Relaxed structures from a DFT study of Mn on Ga's site at the Ga core of the 90° Shockley partial in GaAs (F-43m)

They can include metastable forms and reference structures, such as a clean host or a free molecule. Learned potentials proposed many of the starting structures, and made any amorphous part.

The defect in the dipole's cell (As288Ga287Mn, net moment 4 μB), relaxed in r2SCAN:
576
Lattice="19.6274 -19.6999 0.0151 21.968 19.6999 -0.0305 0 0 16.0337" pbc="T T T"
As 20.425 -16.824 0.01
Ga 22.714 -15.99 0.01
As 15.68 -13.53 0.011
As 22.619 -13.535 0.007
Ga 18.002 -12.708 0.012
As 10.986 -10.238 0.023
As 17.972 -10.249 0.009
Ga 20.292 -9.433 0.006
As 20.33 -6.974 0.006
As 27.204 -6.993 -0.001
Ga 22.646 -6.151 0.002
Ga 29.507 -6.205 0.018
Ga 15.712 -6.138 0.001
Ga 8.635 -6.04 0.022
As 22.771 -3.691 0
As 29.564 -3.746 0.012
As 8.482 -3.555 0.029
Ga 3.801 -2.86 0.017
Ga 18.195 -2.872 0
Ga 25.088 -2.862 -0.007
As 18.533 -0.426 -0.001
Ga 1.098 0.418 0.021
Ga 7.872 0.469 0.045
As 35.443 2.829 0.004
As 21.143 2.872 -0.005
Ga 16.631 3.733 -0.002
Ga 23.474 3.713 -0.007
Ga 37.755 3.713 -0.012
As 30.604 6.115 0.031
As 16.704 6.171 0.004
As 23.587 6.17 -0.002
Ga 18.998 6.983 -0.002
Ga 25.918 6.99 0.002
Ga 32.941 6.972 0.001
As 12.133 9.4 -0.012
As 19.021 9.431 0.002
As 25.96 9.455 -0.001
Ga 14.429 10.196 0.026
Ga 21.318 10.262 -0.006
Ga 28.289 10.292 0.012
As 21.28 12.718 -0.009
As 28.275 12.766 -0.003
Ga 16.686 13.459 -0.009
Ga 23.583 13.546 -0.011
As 23.465 16.001 -0.02
Ga 18.845 16.797 -0.02
As 3.439 -0.409 0.076
Ga 30.586 3.628 0.086
As 14.404 12.637 0.068
Ga 31.872 -3.018 0.216
Ga 13.874 0.578 0.233
As 32.427 -0.627 0.724
Ga 11.616 0.539 1.311
As 34.721 -0.617 1.743
As 12.293 -3.602 1.874
As 28.792 -0.474 1.948
Ga 24.328 0.429 1.931
As 10.944 2.888 1.896
Ga 8.701 7.005 1.946
As 16.978 -16.816 2.012
Ga 19.282 -15.983 2.016
As 19.169 -13.532 2.013
As 26.038 -13.496 1.99
Ga 14.474 -12.74 2.016
Ga 21.474 -12.712 2.011
As 14.471 -10.26 2.011
As 21.441 -10.258 2.007
As 28.307 -10.263 1.988
Ga 30.616 -9.515 2.001
Ga 9.823 -9.366 2.028
Ga 16.806 -9.432 2.016
Ga 23.742 -9.431 2.007
As 30.607 -7.086 2.007
As 16.849 -6.966 2.02
As 23.773 -6.98 2.005
As 9.849 -6.872 2.019
Ga 19.184 -6.152 2.012
Ga 26.077 -6.176 2.001
Ga 12.219 -6.056 1.976
As 5.003 -3.658 2.038
As 19.316 -3.692 2.015
As 26.171 -3.718 1.997
Ga 35.104 -3.037 2.008
Ga 21.649 -2.858 2.001
Ga 28.473 -2.932 2.012
Ga 14.693 -2.849 2
As 15.19 -0.419 2.05
As 21.974 -0.409 1.982
Ga 17.482 0.405 2.023
Ga 39.267 0.432 1.972
As 4.226 2.877 2
As 17.713 2.862 2.002
As 24.638 2.877 1.986
Ga 34.154 3.581 2.009
Ga 20.017 3.696 2.001
Ga 27.01 3.677 1.997
Ga 6.474 3.768 1.972
Ga 13.196 3.782 1.968
As 27.091 6.147 2.001
As 34.101 6.081 1.996
As 13.259 6.208 1.999
As 20.127 6.151 2.002
Ga 15.565 6.965 2.009
Ga 22.435 6.989 2.002
Ga 29.438 6.957 2.04
As 15.576 9.405 2.025
As 22.474 9.447 2.001
As 29.469 9.446 2.015
Ga 17.866 10.231 2.007
Ga 24.789 10.277 2.001
As 17.829 12.681 2.007
As 24.765 12.738 1.996
Ga 20.114 13.52 1.997
Ga 27.084 13.582 2.003
As 19.999 15.974 1.985
Ga 22.277 16.816 1.983
As 21.951 19.273 1.985
Ga 32.891 -6.307 2.114
Ga 7.317 -2.774 2.069
Ga 4.637 0.431 2.065
As 31.707 2.776 2.138
As 32.854 -3.875 2.239
As 7.02 -0.319 2.19
Ga 31.034 0.4 2.453
As 11.768 -0.391 3.645
Ga 11.227 -2.795 3.91
As 38.07 -0.431 3.914
Ga 27.647 0.408 3.903
Ga 35.688 0.417 3.88
Ga 9.852 3.795 3.924
As 9.844 6.226 3.941
As 20.433 -16.823 4.018
Ga 22.723 -15.992 4.024
As 15.676 -13.543 4.016
As 22.615 -13.542 4.015
Ga 18 -12.718 4.015
Ga 24.905 -12.717 4.011
As 10.984 -10.253 4.026
As 17.975 -10.261 4.014
As 24.865 -10.272 4.008
Ga 27.162 -9.482 3.998
Ga 13.316 -9.398 4.016
Ga 20.293 -9.44 4.012
As 20.334 -6.983 4.01
As 27.162 -7.047 4.005
As 13.346 -6.921 4.005
Ga 29.47 -6.337 4.011
Ga 22.646 -6.152 4.007
Ga 15.697 -6.117 4.028
Ga 8.679 -5.988 4.026
As 29.463 -3.921 4
As 36.233 -3.771 4.032
As 15.809 -3.653 4.042
As 22.767 -3.697 4.002
As 8.703 -3.483 4.024
Ga 3.77 -2.874 4.028
Ga 18.179 -2.855 4.023
Ga 25.08 -2.875 3.998
As 3.435 -0.419 4.017
As 25.349 -0.421 3.972
Ga 1.119 0.423 3.995
Ga 14.06 0.39 4.044
Ga 20.868 0.421 4.018
As 28.149 2.833 4.024
As 14.284 2.861 3.958
As 21.154 2.872 4.001
As 35.412 2.86 3.996
As 7.566 3.002 3.991
Ga 16.579 3.678 4
Ga 23.485 3.705 3.995
Ga 37.751 3.701 3.978
As 16.679 6.133 4.011
As 23.596 6.167 4
Ga 12.135 7.006 4.001
Ga 18.979 6.958 4.005
Ga 25.926 6.993 4.002
Ga 32.94 6.954 4.008
As 12.129 9.434 4.008
As 19.01 9.41 4.006
As 25.972 9.463 4.001
Ga 14.438 10.187 4.037
Ga 21.308 10.25 4.005
Ga 28.303 10.311 4.011
As 21.271 12.705 4
As 28.311 12.794 4.001
Ga 16.687 13.477 4.019
Ga 23.573 13.533 3.997
As 23.445 15.987 3.991
Ga 18.847 16.817 3.981
As 18.519 -0.408 4.067
Ga 30.569 3.618 4.132
As 30.597 6.105 4.073
As 14.422 12.617 4.078
Ga 31.671 -3.045 4.242
Ga 8.061 0.612 4.277
As 31.155 -0.639 4.769
Ga 10.303 0.588 5.315
As 28.852 -0.622 5.762
As 34.774 -0.48 5.928
Ga 39.244 0.42 5.928
As 10.937 2.912 5.902
As 16.955 -16.825 6.016
Ga 19.267 -15.997 6.021
As 19.16 -13.542 6.022
As 26.04 -13.502 6.025
Ga 14.511 -12.706 6.023
Ga 21.467 -12.722 6.021
As 21.434 -10.267 6.018
As 28.31 -10.265 6.002
As 14.493 -10.243 6.014
Ga 30.611 -9.491 6.029
Ga 9.821 -9.385 6.031
Ga 16.823 -9.428 6.018
Ga 23.734 -9.442 6.011
As 30.605 -7.059 6.038
As 16.868 -6.971 6.016
As 23.76 -6.993 6.012
As 9.832 -6.895 6.029
Ga 19.198 -6.154 6.015
Ga 26.065 -6.206 6.011
Ga 12.185 -6.059 6.015
As 26.133 -3.758 6.01
As 4.999 -3.695 6.016
As 19.334 -3.699 6.012
As 12.237 -3.573 6.021
Ga 28.43 -3.027 5.985
Ga 21.664 -2.863 6.01
Ga 35.076 -2.945 6.018
Ga 7.312 -2.813 6.01
As 21.987 -0.415 6.014
Ga 24.305 0.44 5.996
As 4.228 2.878 6.013
As 17.695 2.86 6.01
As 24.62 2.885 6.007
Ga 13.227 3.705 5.97
Ga 20.012 3.686 6.003
Ga 26.976 3.703 6.001
Ga 34.231 3.695 6.038
Ga 6.492 3.758 6.02
As 20.122 6.145 6.008
As 13.255 6.155 5.99
As 27.078 6.164 6.014
As 34.154 6.158 6.012
Ga 8.707 6.996 5.963
Ga 15.553 6.952 6.017
Ga 22.433 6.976 6.004
Ga 29.421 6.98 6.049
As 15.574 9.395 6.038
As 22.469 9.435 6.006
As 29.459 9.456 6.023
Ga 17.868 10.217 6.011
Ga 24.784 10.26 6.005
As 17.838 12.663 6.01
As 24.752 12.718 6
Ga 20.115 13.527 6.002
Ga 27.069 13.551 5.998
As 19.999 15.985 5.991
Ga 22.28 16.825 5.993
As 21.967 19.285 5.964
Ga 32.899 -6.295 6.092
Ga 14.652 -2.793 6.056
As 6.746 -0.402 6.084
Ga 4.466 0.416 6.052
Ga 17.328 0.414 6.068
As 32.866 -3.86 6.173
As 14.937 -0.341 6.192
As 31.906 2.827 6.152
Ga 32.549 0.444 6.46
As 10.193 -0.394 7.628
Ga 10.819 -2.781 7.917
As 25.509 -0.419 7.937
Ga 27.9 0.421 7.897
Ga 35.926 0.393 7.884
Ga 9.87 3.764 7.922
As 20.426 -16.826 8.026
Ga 22.716 -15.995 8.025
As 15.681 -13.535 8.03
As 22.621 -13.538 8.024
Ga 18.003 -12.712 8.029
Ga 24.903 -12.677 8.015
As 17.976 -10.254 8.026
As 10.983 -10.245 8.041
As 24.879 -10.235 8.016
Ga 13.32 -9.417 8.018
Ga 20.294 -9.435 8.023
Ga 27.185 -9.443 8.006
As 20.335 -6.977 8.023
As 27.205 -6.994 8.017
As 13.364 -6.947 7.997
Ga 22.65 -6.151 8.019
Ga 29.508 -6.205 8.035
Ga 8.601 -6.113 8.037
Ga 15.713 -6.143 8.019
As 36.223 -3.797 8.005
As 8.504 -3.658 8.036
As 15.845 -3.688 8.011
As 22.777 -3.691 8.016
As 29.564 -3.746 8.029
Ga 3.81 -2.866 8.032
Ga 18.202 -2.871 8.016
Ga 25.093 -2.863 8.009
As 18.537 -0.426 8.015
As 38.221 -0.437 7.966
Ga 1.098 0.416 8.036
Ga 20.856 0.422 7.999
As 35.441 2.829 8.021
As 7.625 2.878 7.996
As 21.142 2.871 8.012
As 28.185 2.86 7.983
As 14.359 2.993 8.005
Ga 16.64 3.746 8.014
Ga 23.472 3.709 8.01
Ga 37.754 3.709 8.006
As 30.602 6.111 8.049
As 9.84 6.198 7.961
As 16.71 6.181 8.021
As 23.582 6.164 8.014
Ga 12.138 6.973 7.991
Ga 19.003 6.988 8.014
Ga 25.912 6.98 8.019
Ga 32.939 6.966 8.018
As 12.134 9.404 8.003
As 19.023 9.435 8.019
As 25.948 9.441 8.016
Ga 14.429 10.199 8.042
Ga 21.32 10.264 8.011
Ga 28.275 10.267 8.029
As 21.28 12.719 8.008
As 28.249 12.73 8.013
Ga 16.687 13.461 8.008
Ga 23.583 13.544 8.006
As 23.471 15.999 7.996
Ga 18.843 16.798 7.997
As 3.438 -0.416 8.088
Ga 7.904 0.397 8.063
Ga 30.585 3.626 8.103
As 14.404 12.639 8.085
Ga 31.872 -3.018 8.233
Ga 13.893 0.609 8.278
As 32.427 -0.627 8.742
Ga 11.646 0.599 9.304
As 34.72 -0.617 9.76
As 12.251 -3.569 9.863
Ga 24.33 0.429 9.948
As 10.97 2.921 9.907
As 16.978 -16.817 10.029
Ga 19.282 -15.985 10.031
As 19.17 -13.534 10.03
As 26.042 -13.504 10.003
Ga 14.474 -12.744 10.034
Ga 21.474 -12.713 10.025
As 14.472 -10.265 10.028
As 21.442 -10.259 10.024
As 28.308 -10.267 10.007
Ga 30.616 -9.515 10.018
Ga 16.808 -9.436 10.03
Ga 23.743 -9.431 10.022
As 30.607 -7.086 10.025
As 16.854 -6.97 10.033
As 23.774 -6.979 10.022
As 9.834 -6.888 10.039
Ga 19.188 -6.154 10.027
Ga 26.079 -6.176 10.018
Ga 12.189 -6.049 9.965
As 5.023 -3.667 10.046
As 19.326 -3.694 10.026
As 26.172 -3.718 10.016
Ga 35.103 -3.037 10.025
Ga 21.657 -2.857 10.014
Ga 28.474 -2.932 10.03
Ga 14.697 -2.816 9.993
As 28.791 -0.473 9.966
As 21.978 -0.408 9.999
Ga 17.502 0.408 10.046
Ga 39.267 0.431 9.988
As 4.231 2.873 10.013
As 17.717 2.865 10.019
As 24.638 2.876 10.004
Ga 34.153 3.58 10.027
Ga 20.019 3.697 10.019
Ga 27.009 3.675 10.015
Ga 6.484 3.756 9.97
Ga 13.211 3.812 9.984
As 27.089 6.144 10.018
As 34.1 6.081 10.014
As 13.27 6.231 10.016
As 20.128 6.153 10.019
Ga 8.704 7 9.963
Ga 15.574 6.979 10.026
Ga 22.435 6.988 10.019
As 15.581 9.415 10.042
As 22.473 9.446 10.018
As 29.466 9.44 10.033
Ga 17.87 10.237 10.025
Ga 24.787 10.274 10.019
As 17.831 12.685 10.024
As 24.762 12.734 10.014
Ga 20.116 13.522 10.014
Ga 27.081 13.573 10.021
As 19.999 15.976 10
Ga 22.278 16.816 9.996
As 21.952 19.272 10
Ga 9.821 -9.378 10.05
Ga 32.891 -6.307 10.132
Ga 7.351 -2.799 10.089
As 15.211 -0.403 10.073
Ga 4.633 0.424 10.073
Ga 29.437 6.953 10.059
As 7.012 -0.345 10.199
As 31.706 2.776 10.156
As 32.853 -3.875 10.256
Ga 31.034 0.4 10.471
As 11.754 -0.368 11.636
Ga 11.236 -2.771 11.944
As 38.07 -0.431 11.931
Ga 27.647 0.409 11.921
Ga 35.689 0.417 11.897
Ga 9.854 3.783 11.936
As 20.432 -16.823 12.033
Ga 22.722 -15.991 12.032
As 15.677 -13.542 12.033
As 22.615 -13.542 12.029
Ga 18 -12.718 12.031
Ga 24.905 -12.716 12.019
As 17.975 -10.26 12.031
As 24.865 -10.272 12.023
As 10.985 -10.248 12.049
Ga 27.163 -9.483 12.015
Ga 13.313 -9.385 12.022
Ga 20.293 -9.44 12.028
As 20.335 -6.983 12.027
As 27.162 -7.048 12.023
As 13.34 -6.902 11.998
Ga 29.47 -6.338 12.029
Ga 22.646 -6.152 12.023
Ga 15.696 -6.113 12.032
As 29.463 -3.921 12.018
As 36.233 -3.771 12.049
As 15.817 -3.65 12.028
As 22.767 -3.697 12.02
Ga 3.774 -2.875 12.032
Ga 18.185 -2.854 12.024
Ga 25.08 -2.875 12.015
As 3.434 -0.42 12.029
As 25.349 -0.42 11.99
Ga 1.118 0.423 12.01
Ga 20.876 0.422 12.037
As 28.149 2.833 12.042
As 14.286 2.865 11.971
As 21.156 2.873 12.019
As 35.413 2.86 12.014
As 7.561 3.004 12
Ga 16.581 3.68 12.017
Ga 23.486 3.706 12.012
Ga 37.752 3.701 11.996
As 16.681 6.134 12.027
As 9.847 6.218 11.962
As 23.597 6.168 12.018
Ga 12.136 7.007 12.019
Ga 18.98 6.959 12.022
Ga 25.927 6.994 12.019
Ga 32.941 6.957 12.029
As 12.129 9.435 12.026
As 19.011 9.411 12.024
As 25.973 9.464 12.019
Ga 21.309 10.25 12.023
Ga 28.304 10.312 12.029
As 21.272 12.706 12.018
As 28.312 12.796 12.019
Ga 16.687 13.478 12.036
Ga 23.574 13.534 12.015
As 23.447 15.987 12.002
Ga 18.847 16.817 11.997
Ga 8.68 -5.984 12.051
As 8.709 -3.479 12.06
As 18.531 -0.409 12.087
Ga 14.05 0.393 12.057
As 30.597 6.107 12.092
Ga 14.438 10.187 12.054
As 14.422 12.617 12.095
Ga 30.569 3.619 12.151
Ga 31.671 -3.045 12.261
Ga 8.021 0.609 12.276
As 31.156 -0.639 12.787
Ga 10.265 0.588 13.288
As 28.852 -0.622 13.779
As 34.774 -0.48 13.945
Ga 39.245 0.42 13.945
As 10.936 2.897 13.926
As 16.956 -16.825 14.034
Ga 19.268 -15.995 14.037
As 19.159 -13.541 14.039
As 26.036 -13.493 14.038
Ga 14.51 -12.698 14.037
Ga 21.467 -12.721 14.036
As 21.433 -10.266 14.035
As 28.31 -10.267 14.019
As 14.49 -10.232 14.025
Ga 30.611 -9.491 14.047
Ga 16.821 -9.422 14.032
Ga 23.733 -9.442 14.026
As 16.863 -6.965 14.027
As 23.759 -6.993 14.03
Ga 19.194 -6.151 14.029
Ga 26.063 -6.205 14.028
Ga 12.207 -6.021 14.016
As 26.131 -3.758 14.028
As 4.982 -3.688 14.028
As 19.327 -3.697 14.025
As 12.281 -3.549 14.023
Ga 28.428 -3.027 14.003
Ga 21.659 -2.863 14.026
Ga 35.077 -2.946 14.035
Ga 7.287 -2.801 14.033
Ga 14.664 -2.815 14.042
As 21.99 -0.415 14.034
Ga 24.307 0.441 14.015
As 4.219 2.885 14.026
As 17.695 2.859 14.026
As 24.622 2.887 14.025
Ga 13.227 3.698 13.985
Ga 20.012 3.686 14.021
Ga 26.977 3.706 14.019
Ga 6.479 3.772 14.022
As 13.253 6.149 14.007
As 20.123 6.146 14.026
As 27.081 6.169 14.031
As 34.155 6.159 14.03
Ga 15.551 6.948 14.033
Ga 8.707 6.993 13.98
Ga 22.434 6.978 14.022
As 22.471 9.437 14.024
As 29.465 9.467 14.042
Ga 17.866 10.215 14.028
Ga 24.787 10.263 14.023
As 17.838 12.662 14.027
As 24.756 12.722 14.019
Ga 20.115 13.527 14.019
Ga 27.073 13.559 14.017
As 20 15.985 14.006
Ga 22.282 16.826 14.007
As 21.969 19.286 13.981
Ga 9.825 -9.365 14.054
As 30.605 -7.06 14.056
As 9.849 -6.868 14.051
Ga 32.899 -6.296 14.11
As 6.732 -0.389 14.104
Ga 4.452 0.426 14.067
Ga 17.328 0.414 14.082
Ga 34.233 3.696 14.056
Ga 29.424 6.987 14.068
As 15.572 9.392 14.055
As 32.867 -3.861 14.19
As 14.941 -0.357 14.194
As 31.907 2.828 14.17
Ga 32.549 0.445 14.477
As 10.114 -0.395 15.612
Ga 27.9 0.421 15.914
Ga 35.927 0.393 15.9
Ga 9.87 3.758 15.943
Ga 24.9 -12.675 16.033
As 24.878 -10.233 16.033
Ga 13.322 -9.404 16.032
Ga 27.184 -9.442 16.022
As 13.364 -6.936 16.01
As 36.225 -3.798 16.022
As 15.841 -3.684 16.027
Mn 10.862 -2.748 15.967
As 25.509 -0.419 15.955
As 38.221 -0.437 15.983
Ga 20.853 0.423 16.017
As 7.604 2.924 16.012
As 28.186 2.862 16
As 14.346 2.969 16.022
As 9.839 6.194 15.98
Ga 12.137 6.968 16.009
